Relaxed crystal structures

ZrInH (P-6m2), relaxed in r2SCAN:
{"group": "P-6m2", "cell": {"a": 3.403, "c": 4.906}, "sites": [["Zr", "1a", 0, 0, 0], ["In", "1d", "1/3", "2/3", 0.5], ["H", "1e", "2/3", "1/3", 0]]}

MgIn2 (P-3m1), relaxed in r2SCAN:
{"group": "P-3m1", "cell": {"a": 3.507, "c": 6.881}, "sites": [["Mg", "1a", 0, 0, 0], ["In", "2d", "1/3", "2/3", 0.331]]}

Mg2InB3 (P-3m1), relaxed in r2SCAN:
{"group": "P-3m1", "cell": {"a": 3.144, "c": 17.776}, "sites": [["B", "2d", "1/3", "2/3", 0.0002], ["B", "2d", "1/3", "2/3", 0.1952], ["B", "2d", "1/3", "2/3", 0.8044], ["Mg", "2c", 0, 0, 0.0961], ["Mg", "2c", 0, 0, 0.2842], ["In", "2d", "1/3", "2/3", 0.4265]]}

Mg2InB3 (P-6m2), relaxed in r2SCAN:
{"group": "P-6m2", "cell": {"a": 3.119, "c": 18.411}, "sites": [["B", "1c", "1/3", "2/3", 0], ["B", "1e", "2/3", "1/3", 0], ["B", "2h", "1/3", "2/3", 0.1893], ["B", "2i", "2/3", "1/3", 0.1888], ["Mg", "2g", 0, 0, 0.0935], ["Mg", "2g", 0, 0, 0.2767], ["In", "2h", "1/3", "2/3", 0.4187]]}

Mg2InB3 (R-3m), relaxed in r2SCAN:
{"group": "R-3m", "cell": {"a": 3.117, "c": 55.485}, "sites": [["B", "6c", 0, 0, 0.3333], ["B", "6c", 0, 0, 0.3961], ["B", "6c", 0, 0, 0.2706], ["Mg", "6c", 0, 0, 0.031], ["Mg", "6c", 0, 0, 0.0919], ["In", "6c", 0, 0, 0.4727]]}

Mg2InB3 (C2/m), relaxed in r2SCAN:
{"group": "C2/m", "cell": {"a": 5.402, "b": 3.116, "c": 18.55, "beta": 92.29}, "sites": [["B", "4i", 0.3327, 0, -0.0001], ["B", "4i", 0.3608, 0, 0.1882], ["B", "4i", 0.6937, 0, 0.1882], ["Mg", "4i", 0.0135, 0, 0.093], ["Mg", "4i", 0.0392, 0, 0.2759], ["In", "4i", 0.7294, 0, 0.4202]]}

ScMg6In3B8 (P-6m2), relaxed in r2SCAN:
{"group": "P-6m2", "cell": {"a": 3.148, "c": 29.002}, "sites": [["Sc", "1a", 0, 0, 0], ["B", "2h", "1/3", "2/3", 0.0597], ["B", "2i", "2/3", "1/3", 0.0596], ["Mg", "2g", 0, 0, 0.1196], ["B", "2h", "1/3", "2/3", 0.1806], ["B", "2i", "2/3", "1/3", 0.1805], ["Mg", "2g", 0, 0, 0.2361], ["In", "2h", "1/3", "2/3", 0.3241], ["Mg", "2g", 0, 0, 0.4122], ["In", "1f", "2/3", "1/3", 0.5]]}

MgIn2 (Cmmm), relaxed in r2SCAN:
{"group": "Cmmm", "cell": {"a": 4.675, "b": 13.813, "c": 4.417}, "sites": [["In", "2a", 0, 0, 0], ["Mg", "4i", 0, 0.3358, 0], ["In", "2c", 0.5, 0, 0.5], ["In", "4j", 0, 0.172, 0.5]]}

La3Mg2In (P-3m1), relaxed in r2SCAN:
{"group": "P-3m1", "cell": {"a": 5.607, "c": 6.874}, "sites": [["In", "1a", 0, 0, 0], ["Mg", "2d", "1/3", "2/3", 0.3468], ["La", "1b", 0, 0, 0.5], ["La", "2d", "1/3", "2/3", 0.8376]]}

Sc3Mg2In (P-3m1), relaxed in r2SCAN:
{"group": "P-3m1", "cell": {"a": 5.038, "c": 6.179}, "sites": [["In", "1a", 0, 0, 0], ["Mg", "2d", "1/3", "2/3", 0.3442], ["Sc", "1b", 0, 0, 0.5], ["Sc", "2d", "1/3", "2/3", 0.8342]]}
